Relaxed point defects in BeCdSi2P4 (I-4)

Each is one defect in a periodic cell, named by the atoms that it adds and removes. Nearby atoms may have rearranged, and its site needn't be the most stable one. Unless it was free, the lattice is the bulk crystal's, which may come from another functional.

Ir in place of one Be atom (Be5Cd6IrP24Si12, charge +3), relaxed in HSE06:
48
Lattice="2.6878 -8.0634 -5.2333 2.6878 8.0634 -5.2333 8.0634 -2.6878 5.2333" pbc="T T T"
Ir 5.378 0.002 -10.384
Cd 5.315 -2.718 -7.801
Si 8.068 0.038 -7.802
P 6.863 -4.114 -6.423
P 3.906 -1.254 -6.4
P 9.268 -1.268 -6.405
P 6.841 1.242 -6.366
P 3.862 4.082 -6.427
Si 5.398 -5.35 -5.171
Be 2.701 -2.685 -5.24
Be 8.035 -2.666 -5.203
Si 5.357 -0.01 -5.191
P 6.621 -6.871 -4.035
P 4.099 -3.895 -4.035
P 9.493 -3.882 -4.028
P 6.608 -1.481 -4.019
P 11.935 -1.452 -3.998
P 4.095 1.476 -4.007
P 9.471 1.467 -4.015
P 6.637 3.863 -4.009
P 4.167 6.791 -3.993
Cd 2.749 -5.382 -2.584
Cd 8.051 -5.372 -2.617
Si 5.377 -2.707 -2.613
Cd 2.694 -0.071 -2.641
Cd 8.038 -0.018 -2.601
Si 5.364 2.672 -2.596
Si 10.709 -2.728 -2.542
P 9.564 -6.81 -1.198
P 6.571 -3.964 -1.189
P 4.16 -1.454 -1.189
P 9.518 -1.431 -1.175
P 1.182 1.439 -1.196
P 6.582 1.437 -1.175
P 9.572 3.924 -1.188
Si 8.028 -7.998 -0.063
Si 2.721 -2.767 -0.063
Be 5.388 -5.378 0.001
Si 8.044 -2.704 -0.027
Be 5.361 -0.006 -0.006
Be 10.734 -0.033 0.015
Si 8.023 2.674 0.073
P 9.316 -4.166 1.153
P 6.783 -1.241 1.159
P 9.329 1.19 1.199
Si 7.991 0 2.55
Si 8.129 -5.404 2.553
Cd 5.35 -2.653 2.6

Ir in place of one Be atom (Be5Cd6IrP24Si12, charge +2, atomic moments summing to 0.6 μB), relaxed in HSE06:
48
Lattice="2.6878 -8.0634 -5.2333 2.6878 8.0634 -5.2333 8.0634 -2.6878 5.2333" pbc="T T T"
Cd 5.322 -2.714 -7.814
P 6.885 -4.083 -6.424
P 3.898 -1.258 -6.399
P 9.27 -1.259 -6.425
P 6.835 1.247 -6.376
P 3.869 4.088 -6.42
Si 5.385 5.324 -5.269
Si 5.437 -5.306 -5.174
Be 2.694 -2.683 -5.22
Be 8.059 -2.657 -5.213
Si 5.353 -0.006 -5.194
P 6.628 -6.856 -4.032
P 4.112 -3.886 -4.021
P 9.481 -3.893 -4.039
P 6.607 -1.484 -4.026
P 11.989 -1.47 -4.006
P 9.482 1.444 -4.032
P 4.084 1.475 -4.003
P 6.63 3.867 -4.008
P 4.123 6.825 -3.998
Si 5.372 -8.021 -2.585
Cd 2.733 -5.374 -2.589
Cd 8.058 -5.373 -2.606
Si 5.379 -2.696 -2.598
Si 10.73 -2.735 -2.579
Cd 2.671 -0.056 -2.608
Cd 8.041 -0.023 -2.606
Si 5.36 2.672 -2.592
P 9.562 -6.806 -1.19
P 6.577 -3.957 -1.181
P 4.155 -1.453 -1.176
P 9.53 -1.444 -1.192
P 6.547 1.396 -1.183
P 1.253 1.525 -1.169
P 9.494 3.84 -1.174
Si 8.056 -8.036 -0.053
Be 5.385 -5.383 0.003
Si 8.056 -2.704 -0.014
Be 5.351 -0.021 0.015
Be 10.731 -0.03 0.008
Si 7.979 2.631 0.05
P 9.303 -4.174 1.186
P 6.805 -1.235 1.182
P 9.32 1.194 1.19
Si 8.092 -5.424 2.574
Cd 5.366 -2.666 2.61
Si 8.025 0.01 2.579
Ir 8.065 -2.693 5.178

Ir in place of one Be atom (Be5Cd6IrP24Si12, charge +1), relaxed in HSE06:
48
Lattice="2.6878 -8.0634 -5.2333 2.6878 8.0634 -5.2333 8.0634 -2.6878 5.2333" pbc="T T T"
Cd 5.348 -2.69 -7.857
P 9.276 -1.243 -6.469
P 6.926 -4.033 -6.448
P 3.896 -1.263 -6.419
P 6.842 1.258 -6.407
P 3.888 4.096 -6.433
Si 5.492 -5.245 -5.205
Be 2.697 -2.676 -5.209
Be 8.099 -2.639 -5.234
Si 5.358 0.002 -5.223
P 9.486 -3.902 -4.061
P 12.049 -1.499 -4.065
P 9.5 1.425 -4.061
P 4.079 6.865 -4.056
P 6.633 -6.827 -4.041
P 4.139 -3.874 -4.02
P 6.616 -1.475 -4.049
P 4.086 1.475 -4.016
P 6.637 3.884 -4.016
Si 5.358 -8.022 -2.633
Cd 2.714 -5.379 -2.629
Cd 8.069 -5.364 -2.6
Si 5.386 -2.671 -2.597
Si 10.762 -2.726 -2.631
Cd 2.648 -0.022 -2.582
Cd 8.055 -0.023 -2.62
Si 10.745 2.624 -2.646
Si 5.365 2.68 -2.605
P 9.57 -6.797 -1.193
P 6.588 -3.935 -1.181
P 4.158 -1.44 -1.176
P 9.554 -1.447 -1.215
P 6.51 1.351 -1.207
P 9.436 3.776 -1.162
P 1.316 1.597 -1.128
Si 8.082 -8.067 -0.062
Be 5.388 -5.381 -0.006
Si 2.687 -2.711 -0.027
Si 8.075 -2.69 -0.007
Be 5.34 -0.025 0.03
Be 10.741 -0.017 -0.005
Si 7.936 2.589 0.003
P 9.296 -4.176 1.21
P 6.836 -1.212 1.199
P 9.315 1.212 1.168
Cd 5.405 -2.677 2.616
Si 8.081 0.029 2.604
Ir 8.069 -2.698 4.998

Ir in place of one Be atom (Be5Cd6IrP24Si12, atomic moments summing to 0.6 μB), relaxed in HSE06:
48
Lattice="2.6878 -8.0634 -5.2333 2.6878 8.0634 -5.2333 8.0634 -2.6878 5.2333" pbc="T T T"
Cd 5.348 -2.679 -7.87
P 6.909 -4.048 -6.445
P 3.889 -1.25 -6.422
P 9.279 -1.237 -6.441
P 6.842 1.24 -6.427
P 3.89 4.086 -6.409
Si 5.471 -5.266 -5.202
Be 2.684 -2.669 -5.2
Be 8.094 -2.655 -5.235
Si 5.362 0.002 -5.224
Be 8.064 2.672 -5.229
Si 5.385 5.322 -5.226
P 11.986 -1.462 -4.067
P 4.131 6.819 -4.07
P 6.631 -6.838 -4.032
P 4.133 -3.874 -4.014
P 9.475 -3.907 -4.047
P 6.617 -1.483 -4.046
P 4.088 1.464 -4.018
P 9.475 1.459 -4.032
P 6.641 3.853 -4.014
Si 5.367 -8.059 -2.633
Cd 2.694 -5.388 -2.635
Cd 8.065 -5.378 -2.591
Si 5.384 -2.677 -2.592
Si 10.744 -2.701 -2.628
Cd 2.655 -0.022 -2.564
Cd 8.046 -0.022 -2.609
Si 10.725 2.637 -2.591
Si 5.361 2.665 -2.599
Cd 8.072 5.362 -2.588
P 9.546 -6.799 -1.158
P 6.583 -3.942 -1.173
P 4.156 -1.461 -1.163
P 9.53 -1.455 -1.19
P 6.503 1.348 -1.185
P 1.323 1.562 -1.119
P 9.412 3.783 -1.14
Si 8.045 -8.044 -0.004
Si 8.056 -2.694 0.024
Be 5.337 -0.04 0.044
Be 10.729 -0.021 0.011
Si 7.943 2.581 0.028
P 9.282 -4.179 1.24
P 6.821 -1.221 1.236
P 9.297 1.187 1.205
Si 8.071 0.008 2.664
Ir 8.057 -2.712 5.068

Ir in place of one Be atom (Be5Cd6IrP24Si12, charge -1), relaxed in HSE06:
48
Lattice="2.6878 -8.0634 -5.2333 2.6878 8.0634 -5.2333 8.0634 -2.6878 5.2333" pbc="T T T"
Ir 5.367 -0.02 -10.428
Cd 5.356 -2.656 -7.915
P 6.896 -4.055 -6.464
P 3.885 -1.233 -6.453
P 6.847 1.225 -6.466
P 9.279 -1.225 -6.437
P 3.898 4.078 -6.407
Be 8.097 -2.667 -5.254
Si 5.441 -5.295 -5.244
Be 2.683 -2.657 -5.207
Si 5.366 0.002 -5.246
Si 10.683 0.072 -5.213
Be 8.061 2.666 -5.245
Si 5.43 5.271 -5.226
P 9.48 -3.909 -4.056
P 6.629 -1.483 -4.064
P 11.905 -1.394 -4.089
P 4.211 6.751 -4.116
P 6.626 -6.836 -4.046
P 4.14 -3.873 -4.032
P 4.099 1.455 -4.029
P 9.453 1.513 -4.012
P 6.665 3.82 -4.022
Si 5.375 -8.094 -2.663
Cd 2.683 -5.397 -2.669
Cd 8.071 -5.382 -2.607
Si 5.393 -2.677 -2.611
Si 10.722 -2.664 -2.644
Cd 8.045 -0.014 -2.613
Si 5.367 2.658 -2.607
Cd 8.069 5.336 -2.562
Cd 2.659 -0.01 -2.548
Si 10.716 2.671 -2.549
P 6.587 -3.941 -1.184
P 4.171 -1.475 -1.173
P 9.512 -1.453 -1.174
P 6.51 1.355 -1.177
P 9.536 -6.793 -1.146
P 1.283 1.495 -1.095
P 9.455 3.848 -1.098
Si 8.045 -2.694 0.043
Be 5.341 -0.04 0.044
Be 10.729 -0.018 0.017
Si 7.982 2.601 0.011
P 9.283 1.173 1.217
P 9.285 -4.172 1.252
P 6.808 -1.226 1.256
Si 8.072 -0.013 2.703

Ir in place of one Be atom (Be5Cd6IrP24Si12, charge -2, atomic moments summing to 0.6 μB), relaxed in HSE06:
48
Lattice="2.6878 -8.0634 -5.2333 2.6878 8.0634 -5.2333 8.0634 -2.6878 5.2333" pbc="T T T"
Ir 5.374 -0.004 -10.446
Cd 5.358 -2.677 -7.905
Si 8.067 -0.051 -7.88
P 6.862 1.23 -6.466
P 6.898 -4.069 -6.445
P 3.892 -1.233 -6.449
P 9.288 -1.224 -6.418
P 3.886 4.115 -6.411
Si 5.419 -5.334 -5.274
Be 8.106 -2.67 -5.252
Si 5.379 0.006 -5.253
Be 2.685 -2.668 -5.224
Si 10.721 0.034 -5.185
Be 8.065 2.665 -5.248
Si 5.393 5.312 -5.202
P 6.616 -6.855 -4.053
P 9.502 -3.899 -4.061
P 6.632 -1.483 -4.058
P 4.181 6.775 -4.069
P 4.143 -3.885 -4.045
P 11.956 -1.405 -4.039
P 4.107 1.457 -4.047
P 9.47 1.502 -4.035
P 6.648 3.832 -4.048
Cd 2.687 -5.371 -2.64
Cd 8.088 -5.399 -2.631
Si 5.386 -2.685 -2.616
Si 10.742 -2.65 -2.641
Cd 2.67 -0.022 -2.578
Cd 8.057 -0.005 -2.617
Si 5.368 2.665 -2.616
Si 10.696 2.688 -2.571
Cd 8.042 5.351 -2.593
P 9.546 -6.817 -1.157
P 6.595 -3.949 -1.2
P 4.168 -1.475 -1.178
P 9.51 -1.457 -1.175
P 6.523 1.375 -1.186
P 1.276 1.47 -1.161
P 9.475 3.909 -1.165
Si 8.041 -2.694 0.037
Be 5.345 -0.031 0.024
Be 10.73 -0.003 0.003
Si 8.025 2.651 -0.038
P 9.285 -4.181 1.227
P 6.805 -1.216 1.238
P 9.28 1.198 1.183
Si 8.095 -0.01 2.669

Ir in place of one Be atom (Be5Cd6IrP24Si12, charge -3), relaxed in HSE06:
48
Lattice="2.6878 -8.0634 -5.2333 2.6878 8.0634 -5.2333 8.0634 -2.6878 5.2333" pbc="T T T"
Ir 5.38 0.012 -10.447
Cd 5.355 -2.707 -7.877
Si 8.057 -0.075 -7.855
Cd 5.368 2.717 -7.821
P 6.866 1.228 -6.454
P 6.9 -4.085 -6.412
P 3.89 -1.245 -6.432
P 9.282 -1.233 -6.389
P 3.857 4.145 -6.394
Si 5.402 -5.368 -5.284
Be 2.678 -2.681 -5.211
Be 8.113 -2.682 -5.227
Si 5.381 0.004 -5.25
Be 8.059 2.656 -5.236
Si 5.354 5.34 -5.171
Si 10.744 -0.004 -5.15
P 6.616 3.834 -4.058
P 6.596 -6.878 -4.043
P 4.141 -3.902 -4.038
P 9.526 -3.898 -4.046
P 6.624 -1.488 -4.045
P 12.004 -1.415 -3.986
P 4.111 1.452 -4.045
P 9.48 1.487 -4.039
P 4.134 6.79 -4.021
Cd 8.093 -5.417 -2.634
Si 5.373 -2.693 -2.606
Si 10.763 -2.638 -2.623
Cd 2.678 -0.039 -2.594
Cd 8.06 -0.004 -2.608
Si 5.362 2.664 -2.603
Si 10.67 2.704 -2.573
Cd 8.003 5.352 -2.607
P 6.59 -3.963 -1.199
P 4.159 -1.48 -1.167
P 9.506 -1.461 -1.162
P 1.272 1.437 -1.199
P 6.525 1.378 -1.178
P 9.49 3.971 -1.202
P 9.549 -6.838 -1.145
Si 8.054 2.688 -0.074
Si 8.025 -2.691 0.039
Be 5.339 -0.03 0.029
Be 10.719 0.008 0.016
P 9.267 -4.184 1.218
P 6.794 -1.216 1.247
P 9.262 1.214 1.176
Si 8.104 -0.018 2.666
